Relaxed surfaces of Pt2Ge5 (C2/c)

Miller indices refer to the conventional cell with roughly a = 13.6 Å, b = 6.3 Å, c = 6.3 Å, beta = 108.1°. A slab's termination, or an adsorbate's site, needn't be the most stable one. Unless it was free, the lattice is the bulk crystal's, which may come from another functional.

A (40-1) slab (40 Ge and 16 Pt atoms), relaxed in r2SCAN with the first 20 atoms held:
56
Lattice="6.2739 0 0 -3.137 12.1489 0 0 0 27.1807" pbc="T T F"
Pt -1.535 11.535 11.515
Ge 2.381 10.708 11.574
Ge -0.782 3.261 11.916
Ge 3.919 0.497 12.003
Ge 3.892 5.198 12.345
Pt 1.535 4.372 12.404
Ge 0.316 6.628 12.775
Pt 1.535 8.884 13.146
Ge 3.892 8.057 13.205
Ge 0.782 0.61 13.547
Ge -0.782 9.995 13.634
Pt 4.739 1.721 14.035
Ge 2.381 2.547 13.976
Ge -0.316 3.977 14.406
Ge 2.381 5.406 14.836
Pt -1.535 6.232 14.777
Ge 2.355 10.107 15.178
Ge 0.782 7.344 15.265
Ge 0.755 12.045 15.607
Pt -1.602 11.219 15.666
Ge 5.589 1.497 7.458
Ge 2.843 2.55 7.725
Pt 1.59 0.387 7.976
Ge 1.539 7.432 7.976
Ge -0.457 3.854 8.379
Ge -1.012 7.984 8.381
Pt 1.843 4.782 8.52
Ge -2.398 10.339 8.63
Ge 0.778 12.02 8.701
Ge 4.121 5.653 8.819
Pt 1.627 9.69 9.354
Pt 4.673 2.042 9.965
Ge 0.776 1.243 10.12
Ge 0.734 5.946 10.344
Ge 2.397 3.099 10.411
Ge -0.614 9.421 10.543
Pt -1.554 7.061 10.885
Ge 2.338 7.843 10.86
Ge 3.936 2.762 16.321
Pt 1.554 3.543 16.296
Ge 0.614 1.183 16.637
Ge -0.734 4.658 16.837
Ge 3.877 7.506 16.77
Ge -0.776 9.362 17.06
Pt 1.601 8.563 17.216
Pt 4.647 0.914 17.827
Ge 2.153 4.951 18.362
Ge 2.359 10.733 18.479
Ge 2.398 0.265 18.551
Pt 4.431 5.822 18.661
Ge 1.012 2.62 18.8
Ge 0.457 6.751 18.802
Ge 4.735 3.173 19.205
Pt -1.59 10.217 19.205
Ge 3.431 8.055 19.456
Ge 0.685 9.108 19.723

A (30-1) slab (50 Ge and 20 Pt atoms), relaxed in r2SCAN:
70
Lattice="6.2739 0 0 0 19.2735 0 0 0 22.9985" pbc="T T F"
Ge 2.557 5.062 7.102
Ge 3.339 8.407 7.136
Ge 0.58 14.699 7.102
Ge 6.072 18.044 7.136
Ge 0.753 7.198 7.209
Ge 2.384 16.835 7.209
Ge 2.722 0.127 7.43
Ge 0.415 9.764 7.43
Pt 5.009 0.969 7.69
Pt 4.402 10.606 7.69
Pt 4.692 6.394 7.767
Pt 4.719 16.031 7.767
Ge 1.011 1.802 8.045
Ge 2.126 11.439 8.045
Ge 3.971 2.654 9.174
Ge 5.61 4.598 9.165
Ge 5.44 12.29 9.174
Ge 3.801 14.235 9.165
Ge 2.723 6.173 9.404
Ge 0.414 15.81 9.404
Pt 1.668 3.801 9.461
Pt 1.635 8.52 9.46
Pt 1.469 13.438 9.461
Pt 1.502 18.157 9.46
Ge 5.568 7.703 9.734
Ge 3.843 17.34 9.734
Ge 3.905 9.537 9.858
Ge 5.506 19.173 9.858
Ge 2.384 0.39 11.26
Ge 0.753 10.027 11.26
Ge 0.778 2.338 11.361
Pt 4.706 6.058 11.429
Ge 2.359 11.975 11.361
Pt 4.705 15.695 11.429
Ge 3.544 3.795 11.499
Ge 5.867 13.431 11.499
Pt 4.706 1.531 11.57
Ge 0.778 5.251 11.637
Pt 4.705 11.168 11.57
Ge 2.359 14.887 11.637
Ge 2.384 7.199 11.738
Ge 0.753 16.836 11.738
Ge 5.506 7.689 13.14
Ge 3.905 17.326 13.14
Ge 3.843 9.523 13.265
Ge 5.568 19.16 13.265
Pt 1.668 3.788 13.538
Pt 1.502 8.706 13.539
Pt 1.469 13.425 13.538
Pt 1.635 18.343 13.539
Ge 2.723 1.416 13.595
Ge 0.414 11.053 13.595
Ge 5.61 2.991 13.834
Ge 3.971 4.936 13.825
Ge 3.801 12.628 13.834
Ge 5.44 14.572 13.825
Ge 1.011 5.787 14.953
Ge 2.126 15.424 14.953
Pt 4.692 1.195 15.232
Pt 4.719 10.832 15.232
Pt 5.009 6.62 15.308
Pt 4.402 16.257 15.308
Ge 2.722 7.462 15.568
Ge 0.415 17.099 15.568
Ge 0.753 0.391 15.789
Ge 2.384 10.028 15.789
Ge 2.557 2.527 15.896
Ge 6.072 8.819 15.862
Ge 0.58 12.164 15.896
Ge 3.339 18.455 15.862
